Relaxed structures: Hf3Ti2In3

The amount of Mg in Hf3Ti2In3 was varied, by putting it in place of one In atom in cells of 32 and 16 atoms. In each cell the atoms and the lattice relaxed.

Hf3Ti2In3 (P63/mcm), relaxed in PBEsol:
{"group": "P6_3/mcm", "cell": {"a": 8.211, "c": 5.517}, "sites": [["Hf", "6g", 0, 0.2295, 0.25], ["In", "6g", 0, 0.4047, 0.75], ["Ti", "4d", "1/3", "2/3", 0]]}

Hf3Ti2In3 (P63/mcm), relaxed in HSE12:
{"group": "P6_3/mcm", "cell": {"a": 8.269, "c": 5.587}, "sites": [["Hf", "6g", 0, 0.2316, 0.25], ["In", "6g", 0, 0.4026, 0.75], ["Ti", "4d", "1/3", "2/3", 0]]}

Hf3Ti2In3 (P63/mcm), relaxed in HSE06:
{"group": "P6_3/mcm", "cell": {"a": 8.276, "c": 5.591}, "sites": [["Hf", "6g", 0, 0.2315, 0.25], ["In", "6g", 0, 0.4028, 0.75], ["Ti", "4d", "1/3", "2/3", 0]]}

Mg substituting for In in Hf3Ti2In3 (P63/mcm), 8.33% Mg, relaxed in r2SCAN:
{"group": "Amm2", "cell": {"a": 11.149, "b": 14.371, "c": 8.259}, "sites": [["Hf", "2a", 0, 0, 0.2352], ["Hf", "2b", 0.5, 0, 0.2184], ["Hf", "4c", 0.2518, 0, 0.7744], ["Hf", "4d", 0, 0.115, 0.8871], ["Hf", "4e", 0.5, 0.1132, 0.8779], ["Hf", "8f", 0.249, 0.1155, 0.1174], ["In", "2a", 0, 0, 0.5991], ["In", "4c", 0.2554, 0, 0.4068], ["In", "4d", 0, 0.2023, 0.2025], ["In", "4e", 0.5, 0.2014, 0.1995], ["In", "8f", 0.2492, 0.2016, 0.799], ["Mg", "2b", 0.5, 0, 0.586], ["Ti", "8f", 0.1245, 0.1657, 0.5002], ["Ti", "8f", 0.3746, 0.1677, 0.4996]]}

Mg substituting for In in Hf3Ti2In3 (P63/mcm), 8.33% Mg, relaxed in PBEsol:
{"group": "Amm2", "cell": {"a": 10.96, "b": 14.29, "c": 8.214}, "sites": [["Hf", "2a", 0, 0, 0.2351], ["Hf", "2b", 0.5, 0, 0.2151], ["Hf", "4c", 0.252, 0, 0.7756], ["Hf", "4d", 0, 0.1139, 0.8883], ["Hf", "4e", 0.5, 0.1132, 0.8798], ["Hf", "8f", 0.2493, 0.1148, 0.1164], ["In", "2a", 0, 0, 0.5983], ["In", "4c", 0.256, 0, 0.4079], ["In", "4d", 0, 0.2031, 0.2031], ["In", "4e", 0.5, 0.2021, 0.2006], ["In", "8f", 0.249, 0.2021, 0.7982], ["Mg", "2b", 0.5, 0, 0.5847], ["Ti", "8f", 0.1249, 0.1656, 0.5001], ["Ti", "8f", 0.3745, 0.1682, 0.4993]]}

Mg substituting for In in Hf3Ti2In3 (P63/mcm), 8.33% Mg, relaxed in HSE12:
{"group": "Amm2", "cell": {"a": 11.171, "b": 14.373, "c": 8.251}, "sites": [["Hf", "2a", 0, 0, 0.234], ["Hf", "2b", 0.5, 0, 0.2255], ["Hf", "4c", 0.2525, 0, 0.7754], ["Hf", "4d", 0, 0.1149, 0.8876], ["Hf", "4e", 0.5, 0.1133, 0.8749], ["Hf", "8f", 0.2489, 0.1163, 0.118], ["In", "2a", 0, 0, 0.6001], ["In", "4c", 0.2532, 0, 0.4058], ["In", "4d", 0, 0.2015, 0.2022], ["In", "4e", 0.5, 0.2011, 0.1975], ["In", "8f", 0.2488, 0.2011, 0.7992], ["Mg", "2b", 0.5, 0, 0.5878], ["Ti", "8f", 0.1195, 0.1659, 0.5008], ["Ti", "8f", 0.3712, 0.1671, 0.4984]]}

Mg substituting for In in Hf3Ti2In3 (P63/mcm), 8.33% Mg, relaxed in HSE06:
{"group": "Amm2", "cell": {"a": 11.175, "b": 14.386, "c": 8.259}, "sites": [["Hf", "2a", 0, 0, 0.234], ["Hf", "2b", 0.5, 0, 0.2225], ["Hf", "4c", 0.2522, 0, 0.7756], ["Hf", "4d", 0, 0.1153, 0.8874], ["Hf", "4e", 0.5, 0.1128, 0.8753], ["Hf", "8f", 0.2489, 0.1161, 0.1181], ["In", "2a", 0, 0, 0.5997], ["In", "4c", 0.2536, 0, 0.4063], ["In", "4d", 0, 0.2017, 0.2025], ["In", "4e", 0.5, 0.2013, 0.1978], ["In", "8f", 0.249, 0.2012, 0.7993], ["Mg", "2b", 0.5, 0, 0.5868], ["Ti", "8f", 0.1218, 0.1658, 0.5009], ["Ti", "8f", 0.3727, 0.1673, 0.4986]]}

Mg substituting for In in Hf3Ti2In3 (P63/mcm), 16.7% Mg, relaxed in r2SCAN:
16
Lattice="0 0 5.5552 8.2586 0 0 -4.1293 7.2047 0" pbc="T T T"
Ti 4.119 2.403 0.003
Ti -0.011 4.802 0.003
Hf 1.862 0 1.389
Mg 4.872 0 1.389
Hf 7.283 1.625 1.389
In 1.652 2.915 1.389
In 5.782 4.289 1.389
Hf 3.154 5.579 1.389
Ti 4.119 2.403 2.775
Ti -0.011 4.802 2.775
In 3.387 0 4.166
Hf 6.439 0 4.166
Hf 0.982 1.669 4.166
In -1.66 2.899 4.166
In 2.469 4.306 4.166
Hf -3.147 5.536 4.166

Mg substituting for In in Hf3Ti2In3 (P63/mcm), 16.7% Mg, relaxed in PBEsol:
16
Lattice="0 0 5.4178 8.2476 0 0 -4.1238 7.1794 0" pbc="T T T"
Hf 1.866 0 1.354
Mg 4.871 0 1.354
Hf 7.303 1.615 1.354
In 1.659 2.92 1.354
In 5.783 4.26 1.354
Hf 3.179 5.564 1.354
Ti 4.105 2.403 2.71
Ti -0.019 4.776 2.71
In 3.386 0 4.063
Hf 6.433 0 4.063
Hf 0.964 1.652 4.063
In 6.576 2.893 4.063
In 2.453 4.286 4.063
Hf -3.16 5.527 4.063
Ti 4.105 2.403 5.417
Ti -0.019 4.776 5.417

Mg substituting for In in Hf3Ti2In3 (P63/mcm), 16.7% Mg, relaxed in HSE12:
16
Lattice="0 0 5.5826 8.2446 0 0 -4.1223 7.1947 0" pbc="T T T"
Ti 4.107 2.39 0.012
Ti -0.016 4.804 0.012
Hf 1.882 0 1.396
Mg 4.871 0 1.396
Hf 7.25 1.618 1.396
In 1.638 2.904 1.396
In 5.76 4.291 1.396
Hf 3.128 5.577 1.396
Ti 4.107 2.39 2.78
Ti -0.016 4.804 2.78
In 3.377 0 4.187
Hf 6.459 0 4.187
Hf 0.996 1.684 4.187
In 6.587 2.888 4.187
In 2.465 4.307 4.187
Hf -3.127 5.511 4.187

Mg substituting for In in Hf3Ti2In3 (P63/mcm), 16.7% Mg, relaxed in HSE06:
16
Lattice="0 0 5.5833 8.25 0 0 -4.125 7.2044 0" pbc="T T T"
Ti 4.111 2.396 0.009
Ti -0.014 4.809 0.009
Hf 1.873 0 1.396
Mg 4.869 0 1.396
Hf 7.259 1.62 1.396
In 1.641 2.91 1.396
In 5.766 4.294 1.396
Hf 3.134 5.584 1.396
Ti 4.111 2.396 2.782
Ti -0.014 4.809 2.782
In 3.382 0 4.187
Hf 6.458 0 4.187
Hf 0.994 1.68 4.187
In -1.657 2.894 4.187
In 2.468 4.311 4.187
Hf -3.131 5.524 4.187
